Relaxed structures from a DFT study of the intrinsic stacking fault on (111) in a random diamond-cubic Si0.833Sn0.167 alloy

They can include metastable forms and reference structures, such as a clean host or a free molecule. Learned potentials proposed many of the starting structures, and made any amorphous part.

The alloy (Si120Sn24), relaxed in r2SCAN:
144
Lattice="11.9294 -6.8875 0 0 13.7749 0 -1.9882 1.1479 19.517" pbc="T T T"
Si 0.015 2.266 0.229
Si 1.906 12.624 0.235
Si 3.813 2.215 0.413
Si 1.991 5.698 0.385
Si 9.91 5.704 0.372
Si -0.024 9.222 0.431
Si 10.027 -1.117 0.523
Sn 5.97 -0.962 0.477
Si 8.173 2.295 0.472
Si 6.001 5.892 0.451
Sn 3.816 9.131 0.487
Si 8.102 9.072 0.482
Si 3.953 2.197 2.786
Sn 0.117 2.261 2.797
Si 8.158 2.255 2.839
Si 9.839 5.686 2.783
Si 2.029 5.785 2.813
Si 5.952 5.93 2.833
Si 7.766 9.102 2.838
Sn 2.046 12.529 2.84
Si 9.963 -0.953 2.904
Si 0.021 9.203 2.861
Si 6.032 -1.135 3.036
Si 3.925 9.156 3.057
Sn 6.029 3.474 3.507
Si 2.196 3.535 3.631
Si -0.15 13.63 3.578
Sn 9.788 -3.37 3.703
Si 7.998 0.063 3.738
Si 10 3.455 3.687
Si 3.96 6.895 3.712
Si 7.938 6.887 3.683
Si 0.042 6.955 3.658
Si 5.888 10.322 3.678
Si 4.117 0.024 3.766
Si 1.967 10.16 3.8
Si 2.176 3.59 5.972
Si 0.012 7.099 6.05
Si 5.93 10.291 6.032
Si 4.177 -0.138 6.119
Si 8.019 -0.005 6.133
Si 9.945 3.448 6.09
Si 3.935 6.916 6.108
Si 7.89 6.888 6.083
Sn -0.157 13.718 6.121
Si 9.772 -3.468 6.24
Sn 5.99 3.402 6.246
Si 2.003 10.292 6.165
Si 7.836 -2.295 6.785
Si 5.923 8.028 6.751
Sn 2.169 1.214 6.907
Si 9.94 1.215 6.89
Sn 0.024 4.654 6.866
Si 0.003 11.293 6.942
Si 3.998 11.4 6.901
Si 3.94 4.726 7.017
Si 8.086 4.677 6.96
Si 2 8.059 6.959
Si 9.707 8.097 6.996
Si 6.049 0.954 7.053
Si 9.952 -5.625 9.339
Sn 7.762 -2.318 9.332
Si 9.974 1.358 9.277
Si 7.875 4.54 9.315
Sn 5.915 7.982 9.332
Si 0.104 11.408 9.276
Si 3.913 11.485 9.312
Si 5.939 1.115 9.434
Si 0.262 4.548 9.412
Si 3.97 4.552 9.389
Si 1.957 8.009 9.375
Si 2.051 1.144 9.452
Si 0.069 2.28 10.02
Si 1.974 12.62 10.001
Sn 10.075 -1.075 10.081
Si 7.935 2.314 10.108
Si 0.029 9.231 10.137
Si 3.99 2.301 10.212
Si 5.936 5.57 10.198
Si 2.124 5.744 10.213
Sn 9.965 5.728 10.235
Si 3.818 9.253 10.197
Si 5.727 -1.096 10.276
Si 8.02 9.102 10.286
Si 7.963 2.479 12.493
Si -0.056 9.297 12.515
Si 9.894 -1.278 12.589
Si 5.78 -1.223 12.633
Sn 0.006 2.28 12.578
Si 4.081 2.334 12.613
Si 2.205 5.686 12.571
Si 5.984 5.747 12.587
Si 3.91 9.13 12.581
Si 7.865 9.131 12.633
Sn 1.946 12.57 12.589
Si 9.868 5.742 12.811
Si 9.782 -3.464 13.333
Sn 0.045 6.855 13.301
Si 5.866 10.264 13.348
Si 4 0.094 13.441
Sn 7.9 0.06 13.367
Si 2.154 3.477 13.433
Si 6.015 3.522 13.373
Si 9.915 3.463 13.436
Si 4.056 6.898 13.387
Si 7.896 6.881 13.465
Si 1.947 10.147 13.46
Si -0.139 13.695 13.575
Si 6.002 3.623 15.747
Si 5.797 10.239 15.718
Si 3.844 -0.042 15.785
Si 2.113 3.418 15.814
Si 9.899 3.471 15.844
Si 4.017 6.913 15.798
Si 1.922 10.274 15.837
Sn 10.046 -3.558 15.867
Si 8.035 0.142 15.915
Si 7.906 6.875 15.856
Si -0.023 13.696 15.913
Sn 0.044 6.933 16.02
Si 3.881 11.443 16.393
Si 4.027 4.647 16.509
Si 1.94 1.137 16.596
Si 7.952 4.633 16.646
Si 5.952 8.023 16.647
Si -0.033 11.421 16.623
Sn 5.894 1.247 16.693
Si 9.91 7.807 16.705
Si 2.181 8.104 16.742
Sn 7.793 -2.25 16.765
Si 9.866 1.29 16.813
Si 0.22 4.492 16.761
Sn 4.106 -2.362 18.956
Si 1.816 1.202 18.985
Si -0.175 11.525 19.006
Si -0.021 4.568 19.118
Sn 4.008 4.569 19.121
Si 8.004 4.61 19.078
Si 1.997 7.897 19.099
Si 6.004 8.032 19.073
Si 9.862 8.006 19.079
Si 9.966 1.191 19.2
Si 6.177 1.251 19.241
Si 7.978 -2.272 19.333

The alloy (Si120Sn24), relaxed in r2SCAN:
144
Lattice="11.9294 -6.8875 0 0 13.7749 0 0 -2.2958 19.5202" pbc="T T T"
Si 1.994 12.592 0.203
Si 3.776 9.173 0.309
Si 5.912 -1 0.44
Si 0.071 2.302 0.431
Si 11.896 2.301 0.391
Si 1.962 5.748 0.399
Si 9.976 5.656 0.371
Sn 8.103 -4.623 0.483
Si 10.018 -1.124 0.486
Si 3.85 2.199 0.476
Si 8.111 2.272 0.48
Sn 5.957 5.857 0.489
Sn 2.1 -1.175 2.777
Si 5.933 -1.203 2.804
Si 10.124 -1.199 2.85
Si 11.827 2.263 2.794
Si 0.022 2.469 2.838
Si 7.958 2.478 2.845
Si 2.012 5.741 2.838
Si 9.746 5.676 2.773
Si 4.002 2.328 2.863
Sn 4.001 9.094 2.886
Si 8.03 -4.606 3.041
Si 5.939 5.73 3.058
Sn 8.018 0.034 3.559
Si 1.823 10.211 3.609
Sn 11.767 -6.818 3.674
Si 6.108 -3.412 3.725
Si 9.996 -3.4 3.722
Si 4.166 0.089 3.669
Si 2.012 3.5 3.653
Si 5.954 3.458 3.692
Si 9.928 3.469 3.671
Si 0.057 6.896 3.664
Si 7.894 6.872 3.711
Si 3.956 6.705 3.789
Si 4.154 0.143 6.002
Si 1.987 3.654 6.044
Si 6.174 -3.581 6.088
Si 10.013 -3.455 6.123
Si 5.926 3.477 6.097
Si 9.879 3.459 6.075
Si 7.929 6.841 6.056
Si 0.002 6.891 6.075
Sn 1.824 10.286 6.145
Si 11.755 -6.911 6.219
Si 3.99 6.842 6.154
Sn 7.98 -0.038 6.284
Si 9.83 -5.736 6.793
Si 7.911 4.581 6.765
Sn 4.167 -2.239 6.905
Si 11.924 -2.226 6.886
Sn 1.998 1.213 6.872
Si 1.99 7.849 6.931
Si 5.985 7.959 6.889
Si 8.041 -2.496 7.046
Si 10.081 1.247 6.957
Si 5.924 1.291 7.023
Si 3.984 4.61 6.95
Si 11.686 4.665 7.004
Sn 9.755 -5.761 9.338
Si 9.87 1.107 9.316
Sn 7.904 4.535 9.343
Si 0.031 4.803 9.271
Si 2.093 7.961 9.267
Si 5.899 8.045 9.304
Si 0.006 11.599 9.345
Si 4.045 -2.303 9.446
Si 7.928 -2.332 9.43
Si 2.239 1.107 9.419
Si 5.958 1.114 9.393
Si 3.944 4.563 9.369
Si 2.061 -1.17 10.007
Si 3.96 9.176 10
Si 9.926 -1.125 10.097
Sn 0.128 2.374 10.098
Si 2.016 5.783 10.13
Si 5.98 -1.142 10.206
Si 7.928 2.124 10.212
Si 4.108 2.297 10.213
Si 5.807 5.81 10.191
Sn 0.036 9.175 10.237
Si 7.715 -4.543 10.273
Si 10.006 5.66 10.299
Si 9.958 -0.961 12.48
Si 1.931 5.845 12.508
Si 7.766 -4.667 12.629
Si 11.872 -4.717 12.606
Sn 1.999 -1.178 12.561
Si 6.067 -1.107 12.607
Si 4.191 2.236 12.571
Si 7.978 2.299 12.605
Si 5.9 5.687 12.576
Si 9.853 5.688 12.648
Sn 3.932 9.134 12.589
Si 11.878 2.3 12.813
Si 11.785 -6.913 13.318
Sn 2.033 3.404 13.303
Sn 9.872 -3.369 13.372
Si 5.989 -3.343 13.431
Si 4.129 0.025 13.43
Si 11.909 0.021 13.434
Si 8.008 0.065 13.372
Si 6.039 3.454 13.386
Si 3.933 6.708 13.436
Si 7.85 6.827 13.363
Si 9.903 3.433 13.464
Si 1.859 10.257 13.612
Si 7.99 0.152 15.745
Si 7.786 6.806 15.74
Si 5.836 -3.478 15.772
Sn 0.139 -0.129 15.847
Si 4.087 -0.037 15.813
Si 11.892 0.028 15.844
Si 5.996 3.472 15.798
Si 3.901 6.842 15.801
Si 10.001 -3.279 15.92
Si 9.919 3.426 15.851
Sn 2.029 3.468 16.022
Si 1.975 10.262 15.963
Si 5.851 8.017 16.385
Si 6.007 1.187 16.453
Si 3.958 -2.306 16.643
Si 9.933 1.18 16.637
Si 7.958 4.563 16.599
Si 1.959 7.973 16.641
Sn 9.832 -5.691 16.707
Si 4.147 4.684 16.717
Sn 7.859 -2.207 16.767
Si 11.855 -2.158 16.797
Si 2.209 1.037 16.807
Si 11.904 4.381 16.755
Sn 5.966 0.989 19.023
Si 8.122 4.51 18.982
Si 1.881 8.017 19.045
Sn 5.857 8.101 18.959
Si 3.935 -2.28 19.061
Si 9.977 1.114 19.063
Si 11.924 4.57 19.146
Si 3.846 4.672 19.066
Si 10.142 -5.629 19.243
Si 11.913 -2.254 19.176
Si 2.019 1.132 19.185
Si 7.996 -2.293 19.354

The alloy (Si120Sn24), relaxed in r2SCAN:
144
Lattice="11.9294 -6.8875 0 0 13.7749 0 1.9882 1.1479 19.5181" pbc="T T T"
Si 5.87 -0.95 0.345
Si 3.871 2.231 0.281
Si 0.057 2.2 0.403
Si 9.94 5.697 0.379
Si 2.054 5.771 0.393
Si 0.063 9.212 0.396
Si 1.952 12.578 0.364
Sn 9.997 -1.109 0.489
Si 8.063 2.286 0.453
Si 5.976 5.876 0.474
Sn 8.015 9.077 0.521
Si 3.829 9.171 0.478
Si 11.759 -4.668 2.791
Si 7.969 2.24 2.815
Si 12.105 2.245 2.782
Sn 4.089 2.254 2.83
Si 2.004 5.927 2.813
Si 9.908 5.904 2.782
Si 1.891 12.567 2.776
Sn 6.002 -1.221 2.913
Si 6.006 5.817 2.866
Si 3.972 9.185 2.881
Si 10.028 -1.141 3.049
Si 7.92 9.136 3.082
Si 3.802 -0.142 3.628
Si 6.175 3.546 3.627
Sn 10.035 3.487 3.561
Si 11.9 6.882 3.631
Si 9.884 -3.46 3.687
Si 11.988 0.06 3.712
Sn 1.832 3.532 3.683
Si 3.992 6.943 3.661
Si 7.952 6.884 3.74
Si 2.019 10.329 3.668
Si 8.112 0.041 3.76
Si 5.942 10.148 3.78
Si 9.916 -3.487 6.037
Si 6.15 3.59 5.971
Si 8.166 -0.134 6.112
Si 12.004 -0.002 6.12
Si 7.921 6.909 6.128
Si 11.857 6.887 6.051
Si 3.971 7.089 6.051
Si 1.974 10.329 6.078
Si 5.978 10.285 6.149
Sn 3.804 -0.055 6.159
Si 1.811 3.429 6.224
Sn 9.978 3.407 6.286
Si 11.812 -2.287 6.79
Si 9.904 8.027 6.758
Si 7.975 -2.375 6.887
Sn 6.15 1.21 6.897
Sn 3.994 4.648 6.87
Si 1.981 8.103 6.895
Si 5.97 8.051 6.949
Si 3.969 11.28 6.928
Si 1.731 1.22 6.988
Si 7.912 4.72 7.028
Si 12.068 4.69 6.969
Si 10.034 0.952 7.058
Si 7.889 -2.289 9.298
Sn 11.741 -2.316 9.339
Si 1.985 1.269 9.334
Si 11.856 4.549 9.325
Sn 9.894 7.983 9.335
Si 2.018 8.245 9.279
Si 4.074 11.398 9.264
Si 6.031 1.141 9.44
Si 9.92 1.114 9.443
Si 4.232 4.544 9.416
Si 7.947 4.549 9.396
Si 5.929 8.005 9.369
Si 5.945 -1.159 9.981
Si 4.046 2.271 10.005
Si 11.918 2.32 10.113
Sn 2.122 5.816 10.099
Si 4.004 9.226 10.137
Si 7.966 2.299 10.216
Si 9.914 5.574 10.205
Si 6.099 5.737 10.21
Si 7.793 9.254 10.182
Sn 2.021 12.623 10.234
Si 11.991 -4.67 10.301
Si 9.703 -1.1 10.278
Si 11.951 2.485 12.499
Si 3.919 9.293 12.515
Sn 5.914 -1.209 12.568
Si 9.755 -1.224 12.636
Sn 3.994 2.265 12.561
Si 8.055 2.338 12.618
Si 1.945 5.616 12.61
Si 6.184 5.676 12.567
Si 9.963 5.754 12.594
Si 7.883 9.134 12.564
Si 11.838 -4.642 12.65
Si 1.925 12.639 12.807
Si 1.845 3.414 13.308
Sn 4.038 6.852 13.31
Si 9.829 -3.512 13.365
Si 7.962 0.09 13.417
Sn 11.87 0.066 13.38
Si 9.998 3.527 13.365
Si 8.023 6.907 13.371
Si 5.92 10.147 13.444
Si 1.972 10.367 13.445
Si 6.12 3.471 13.451
Si 11.882 6.879 13.478
Si 3.845 -0.084 13.589
Si 9.755 -3.546 15.743
Si 9.986 3.632 15.732
Si 7.798 -0.049 15.751
Sn 2.121 3.31 15.832
Si 6.072 3.411 15.844
Si 7.978 6.929 15.776
Si 5.895 10.279 15.816
Si 3.962 -0.085 15.934
Si 12.003 0.154 15.93
Si 11.9 6.866 15.875
Si 1.969 10.381 15.859
Sn 4.058 6.928 16.031
Si 7.833 -2.323 16.398
Si 8.002 4.663 16.453
Si 5.917 1.116 16.631
Si 9.924 7.99 16.629
Sn 11.8 -2.274 16.688
Si 1.977 0.924 16.73
Sn 9.831 1.251 16.654
Si 11.932 4.624 16.679
Si 3.978 11.425 16.674
Si 4.171 4.492 16.803
Si 6.171 8.14 16.778
Si 1.943 8.187 16.76
Sn 7.834 -2.211 18.977
Si 5.854 1.155 19.043
Sn 7.963 4.628 19.036
Si 9.958 7.874 19.034
Si 11.988 4.556 19.13
Si 2.142 8.151 19.112
Si 3.951 11.472 19.093
Si 1.973 14.85 19.112
Si 12.084 -2.384 19.215
Si 9.841 1.248 19.203
Si 3.965 4.583 19.177
Si 6.015 8.094 19.171

The alloy (Si120Sn24), relaxed in r2SCAN:
144
Lattice="11.9294 -6.8875 0 0 13.7749 0 0 -2.2958 19.5243" pbc="T T T"
Si 3.778 -2.203 0.234
Si 1.992 1.149 0.229
Si 11.917 4.549 0.325
Si 10.006 -5.78 0.415
Si 5.892 1.097 0.421
Si 9.99 1.259 0.424
Si 0.058 4.603 0.405
Si 8.14 4.633 0.424
Si 1.941 8.024 0.386
Sn 8.068 -2.25 0.481
Si 3.835 4.637 0.457
Sn 5.967 7.877 0.474
Si 11.856 4.386 2.705
Si 9.784 -5.704 2.807
Sn 4.026 -2.324 2.819
Si 11.92 -2.233 2.836
Si 10.083 1.227 2.798
Sn 2.074 1.287 2.807
Si 5.904 1.298 2.772
Si 7.98 4.588 2.839
Si 2.006 7.959 2.809
Si 3.979 4.709 2.857
Si 8 -2.478 3.01
Si 5.967 7.953 3.028
Si 1.853 10.203 3.51
Sn 7.972 0.013 3.574
Si 5.935 3.524 3.62
Si 0.021 6.913 3.641
Sn 11.809 -7.015 3.669
Si 10.009 -3.471 3.697
Si 4.151 0.108 3.704
Si 9.921 3.415 3.655
Si 1.997 3.711 3.696
Si 7.924 6.839 3.656
Si 3.972 6.913 3.714
Si 6.109 -3.609 3.771
Si 4.159 0.154 6.04
Si 7.924 6.84 6.033
Si 6.176 -3.623 6.138
Si 10.017 -3.49 6.12
Si 11.92 -0.002 6.074
Si 9.887 3.445 6.079
Si 5.925 3.508 6.062
Si 1.982 3.679 6.087
Si 3.995 6.871 6.124
Sn 1.838 10.281 6.081
Si 11.77 -6.946 6.226
Sn 7.983 -0.02 6.309
Si 9.837 -5.767 6.786
Si 7.918 4.582 6.756
Sn 4.17 -2.247 6.918
Si 11.906 -2.227 6.905
Sn 1.992 1.219 6.893
Si 3.991 4.639 6.941
Si 1.988 7.853 6.912
Si 5.989 7.935 6.931
Si 8.049 -2.502 7.042
Si 10.09 1.245 6.982
Si 5.927 1.323 7.022
Si 11.705 4.637 7.007
Sn 9.762 -5.774 9.332
Si 9.872 1.105 9.338
Sn 7.904 4.539 9.337
Si 0.018 4.806 9.286
Si 2.092 7.968 9.253
Si 5.902 8.031 9.332
Si 0.02 11.582 9.35
Si 7.933 -2.333 9.43
Si 2.235 1.112 9.44
Si 5.959 1.131 9.391
Si 3.95 4.578 9.365
Si 4.046 -2.309 9.457
Si 2.067 -1.169 10.017
Si 3.96 9.171 10.009
Si 9.922 -1.125 10.122
Sn 0.12 2.378 10.112
Si 2.013 5.793 10.119
Si 5.982 -1.134 10.196
Si 7.928 2.135 10.216
Si 4.109 2.311 10.215
Si 5.81 5.807 10.21
Si 7.726 -4.547 10.274
Si 10.015 5.65 10.291
Sn 0.041 9.168 10.255
Si 9.953 -0.963 12.508
Si 1.927 5.852 12.499
Si 7.775 -4.67 12.632
Si 11.868 -4.718 12.619
Sn 2.01 -1.178 12.573
Si 6.069 -1.098 12.599
Si 4.194 2.249 12.576
Si 7.976 2.312 12.607
Si 5.9 5.688 12.589
Si 9.861 5.684 12.639
Sn 3.929 9.124 12.6
Si 11.876 2.299 12.829
Si 11.79 -6.921 13.319
Sn 2.03 3.413 13.295
Sn 9.872 -3.376 13.402
Si 5.992 -3.342 13.412
Si 4.139 0.037 13.438
Si 8 0.08 13.373
Si 6.042 3.464 13.401
Si 3.925 6.694 13.45
Si 7.858 6.816 13.362
Si 11.91 0.02 13.45
Si 9.902 3.437 13.472
Si 1.86 10.251 13.622
Si 5.833 -3.479 15.749
Si 7.979 0.175 15.742
Si 7.798 6.785 15.739
Sn 0.15 -0.14 15.845
Si 4.09 -0.021 15.827
Si 5.998 3.486 15.815
Si 3.898 6.827 15.82
Si 11.893 0.03 15.866
Si 9.92 3.429 15.86
Si 9.99 -3.294 15.956
Sn 2.02 3.494 16.009
Si 1.976 10.251 15.972
Si 5.859 8.005 16.34
Si 6.004 1.218 16.482
Si 3.955 -2.309 16.617
Si 9.928 1.187 16.637
Si 7.968 4.556 16.647
Sn 9.84 -5.721 16.705
Sn 7.843 -2.187 16.732
Si 1.967 7.97 16.669
Si 11.846 -2.158 16.805
Si 2.202 1.074 16.778
Si 11.912 4.371 16.759
Si 4.139 4.669 16.751
Sn 5.843 8.091 18.879
Si 3.949 -2.264 19.002
Si 9.99 1.162 19.044
Si 8.126 4.534 19.046
Si 1.997 1.127 19.132
Sn 5.979 1.223 19.061
Si 3.829 4.521 19.095
Si 1.913 7.991 19.062
Si 0.018 11.42 19.132
Si 10.115 -5.828 19.23
Si 11.878 -2.273 19.163
Si 7.972 -2.09 19.29

The alloy (Si120Sn24), relaxed in r2SCAN:
144
Lattice="11.9294 -6.8875 0 0 13.7749 0 1.9882 1.1479 19.5204" pbc="T T T"
Si 1.979 1.122 0.166
Si 3.776 11.544 0.23
Si 11.961 -2.276 0.379
Si 9.965 1.207 0.42
Si 8.128 4.675 0.355
Si 10.035 7.968 0.435
Si 1.927 8.053 0.407
Si 0.04 11.474 0.36
Sn 8.048 -2.223 0.522
Si 5.931 1.073 0.49
Si 3.851 4.654 0.452
Sn 5.99 7.888 0.495
Sn 1.973 1.038 2.721
Si 7.878 4.733 2.719
Si 11.791 -2.196 2.78
Si 9.938 0.99 2.784
Si 12.002 4.595 2.761
Si 4.099 4.766 2.833
Si 1.962 8.033 2.84
Sn 4.035 11.408 2.805
Si 6.059 1.195 2.878
Si 9.913 7.989 2.86
Si 7.956 -2.331 3.066
Si 6.02 8.046 3.054
Sn 9.889 3.411 3.539
Si 6.026 3.532 3.54
Si 9.942 -3.474 3.629
Si 11.912 0.012 3.648
Si 4.14 0.056 3.607
Si 8.008 -0.042 3.698
Sn 1.982 3.6 3.681
Si 11.817 6.775 3.693
Si 7.946 6.882 3.716
Si 3.991 7 3.693
Si 1.884 10.276 3.702
Si 6.098 10.245 3.815
Si 6.126 3.601 5.926
Si 9.917 -3.495 6.014
Si 8.159 -0.144 6.085
Sn 3.868 -0.031 6.143
Si 11.963 -0.031 6.087
Si 7.927 6.922 6.124
Si 11.852 6.862 6.1
Si 3.952 7.093 6.091
Si 1.948 10.31 6.108
Si 1.831 3.423 6.227
Si 6.001 10.3 6.187
Sn 9.962 3.405 6.277
Si 11.814 -2.308 6.774
Si 9.907 8.031 6.779
Si 7.992 -2.371 6.916
Sn 6.185 1.24 6.931
Sn 3.998 4.648 6.911
Si 1.944 8.08 6.903
Si 3.966 11.289 6.905
Si 10.018 0.946 7.041
Si 1.758 1.205 6.965
Si 7.894 4.725 7.002
Si 12.053 4.671 7.005
Si 5.97 8.056 6.961
Si 4.072 11.405 9.246
Si 7.899 -2.289 9.32
Sn 11.744 -2.325 9.322
Si 2.002 1.258 9.318
Si 1.998 8.233 9.286
Si 9.913 1.109 9.432
Si 11.843 4.536 9.354
Si 7.933 4.552 9.381
Si 5.929 8.008 9.376
Sn 9.893 7.987 9.352
Si 6.045 1.148 9.467
Si 4.235 4.544 9.453
Si 5.946 -1.16 9.985
Si 4.05 2.264 10.018
Si 11.903 2.305 10.129
Sn 2.111 5.807 10.107
Si 3.992 9.229 10.118
Si 7.973 2.308 10.222
Si 9.897 5.572 10.208
Si 6.101 5.745 10.23
Si 7.791 9.253 10.202
Sn 2.021 12.617 10.237
Si 12.008 -4.676 10.288
Si 9.715 -1.101 10.276
Si 11.938 2.473 12.514
Si 3.911 9.293 12.498
Si 11.854 -4.645 12.638
Sn 5.917 -1.209 12.576
Si 9.767 -1.224 12.629
Sn 3.992 2.262 12.575
Si 8.062 2.347 12.62
Si 1.933 5.61 12.615
Si 6.187 5.686 12.588
Si 9.954 5.752 12.6
Si 7.884 9.13 12.583
Si 1.935 12.633 12.816
Si 9.847 -3.512 13.345
Si 1.849 3.416 13.33
Sn 4.022 6.856 13.299
Si 7.977 0.097 13.402
Sn 11.868 0.06 13.41
Si 6.123 3.474 13.447
Si 9.997 3.53 13.386
Si 8.029 6.909 13.412
Si 5.913 10.143 13.442
Si 1.966 10.355 13.443
Si 11.885 6.875 13.457
Si 3.854 -0.083 13.613
Si 9.786 -3.539 15.715
Si 7.819 -0.041 15.733
Si 6.077 3.417 15.834
Si 9.981 3.63 15.755
Si 7.986 6.932 15.832
Si 11.902 6.863 15.845
Si 5.888 10.278 15.814
Sn 2.134 3.32 15.857
Si 1.951 10.368 15.856
Si 3.974 -0.077 15.965
Si 11.987 0.141 15.964
Sn 4.019 6.94 16.018
Si 7.852 -2.326 16.336
Si 7.992 4.65 16.488
Si 5.959 1.13 16.631
Si 9.962 8.018 16.625
Sn 11.81 -2.285 16.729
Si 1.964 0.924 16.712
Sn 9.828 1.254 16.693
Si 11.932 4.632 16.675
Si 3.953 11.416 16.656
Si 4.196 4.518 16.797
Si 6.129 8.129 16.765
Si 1.912 8.182 16.795
Sn 7.843 -2.241 18.877
Si 5.961 1.164 19.024
Si 10.126 8.01 19.013
Si 3.901 11.438 19.043
Si 13.867 1.178 19.149
Sn 7.965 4.64 19.066
Si 12.005 4.61 19.107
Si 5.821 7.991 19.115
Si 2.005 14.857 19.067
Si 9.953 1.342 19.237
Si 3.985 4.573 19.154
Si 12.071 -2.395 19.261

The alloy (Si120Sn24), relaxed in r2SCAN:
144
Lattice="11.9294 -6.8875 0 0 13.7749 0 -1.9882 1.1479 19.5257" pbc="T T T"
Si 2.007 1.132 0.228
Si 3.755 11.555 0.213
Si 5.914 1.023 0.441
Si 0.076 4.622 0.388
Si 3.819 4.66 0.373
Si 8.175 4.656 0.377
Si 10.024 7.96 0.366
Si 1.937 8.061 0.401
Si 0.012 11.432 0.385
Sn 8.045 -2.203 0.517
Si 9.956 1.249 0.474
Sn 5.988 7.86 0.489
Si 3.887 4.784 2.739
Si 9.903 7.863 2.744
Si 6.005 1.008 2.81
Sn 2.009 1.181 2.824
Si 8.125 4.664 2.769
Si 0.112 4.754 2.802
Si 1.975 8.07 2.832
Si -0.036 11.367 2.808
Sn 3.936 11.425 2.787
Si 9.928 1.182 2.879
Si 7.868 -2.238 3.056
Si 6.015 7.976 3.052
Sn 5.972 3.477 3.481
Si -0.12 13.624 3.513
Si 2.031 3.669 3.615
Si 0.005 6.986 3.634
Sn 10.017 -3.495 3.663
Si 7.971 0.031 3.729
Si 9.94 3.439 3.672
Si 7.995 6.833 3.708
Si 3.936 6.96 3.693
Si 6.021 10.24 3.721
Si 1.851 10.255 3.718
Si 4.129 0.008 3.771
Si 2.143 3.614 5.974
Si -0.01 7.092 6.049
Si 4.2 -0.158 6.129
Si 7.996 -0.007 6.141
Si 9.928 3.441 6.094
Si 3.918 6.94 6.108
Si 7.917 6.878 6.117
Si 1.992 10.296 6.12
Si 5.915 10.286 6.074
Sn -0.141 13.715 6.084
Si 9.808 -3.495 6.224
Sn 5.988 3.42 6.236
Si 7.855 -2.312 6.766
Si 5.927 8.018 6.77
Sn 2.183 1.218 6.89
Si 9.923 1.209 6.897
Sn 0.011 4.663 6.923
Si 1.981 8.07 6.948
Si -0.002 11.291 6.92
Si 3.98 11.392 6.918
Si 3.925 4.741 7.001
Si 8.085 4.672 6.991
Si 9.734 8.088 7.015
Si 6.045 0.968 7.064
Sn 7.783 -2.329 9.317
Si 9.966 1.354 9.283
Si 7.871 4.535 9.343
Sn 5.916 7.977 9.345
Si 0.103 11.408 9.258
Si 3.904 11.481 9.322
Si 9.966 -5.631 9.355
Si 2.057 1.147 9.439
Si 5.938 1.12 9.443
Si 3.966 4.561 9.38
Si 1.95 8.019 9.37
Si 0.253 4.556 9.46
Si 0.082 2.275 10.03
Si 1.968 12.624 9.996
Sn 10.066 -1.068 10.12
Si 7.936 2.308 10.127
Si 0.023 9.234 10.128
Si 3.989 2.309 10.208
Si 5.931 5.57 10.213
Sn 9.975 5.722 10.243
Si 2.127 5.753 10.221
Si 3.819 9.25 10.204
Si 5.74 -1.105 10.258
Si 8.027 9.096 10.289
Si 7.967 2.473 12.512
Si -0.061 9.293 12.505
Si 9.887 -1.279 12.625
Si 5.79 -1.227 12.619
Sn 0.022 2.268 12.585
Si 4.081 2.345 12.608
Si 2.208 5.691 12.583
Si 5.984 5.752 12.603
Si 3.911 9.13 12.588
Si 7.872 9.127 12.638
Sn 1.942 12.574 12.583
Si 9.887 5.738 12.818
Si 9.795 -3.478 13.33
Sn 0.043 6.859 13.311
Si 4.005 0.097 13.407
Sn 7.889 0.059 13.406
Si 2.154 3.48 13.446
Si 6.015 3.526 13.374
Si 9.921 3.462 13.446
Si 4.052 6.905 13.408
Si 1.938 10.149 13.441
Si 5.87 10.266 13.357
Si 7.913 6.875 13.465
Si -0.128 13.692 13.609
Si 3.848 -0.04 15.743
Si 5.997 3.63 15.744
Si 5.811 10.239 15.735
Si 2.107 3.42 15.831
Si 4.005 6.924 15.824
Si 1.911 10.286 15.81
Sn 10.068 -3.584 15.859
Si 9.904 3.473 15.854
Si 7.934 6.864 15.857
Si 8.014 0.142 15.96
Sn 0.029 6.942 16.032
Si -0.007 13.693 15.955
Si 3.874 11.45 16.357
Si 4.021 4.65 16.51
Si 1.972 1.13 16.61
Si 5.978 8.005 16.618
Sn 5.865 1.26 16.693
Si 7.954 4.624 16.652
Si 9.932 7.801 16.746
Si 2.152 8.135 16.743
Si -0.029 11.416 16.654
Sn 7.839 -2.273 16.755
Si 9.853 1.3 16.821
Si 0.207 4.504 16.764
Sn 3.86 11.527 18.905
Si 1.969 1.159 18.995
Si 6.142 7.985 18.997
Si -0.088 11.438 19.043
Si 0.002 4.557 19.109
Sn 4.003 4.633 19.103
Si 8.03 4.597 19.071
Si 1.84 8.002 19.083
Si 9.981 7.953 19.114
Si 9.882 1.195 19.187
Si 5.996 1.356 19.236
Si 8.109 -2.375 19.294
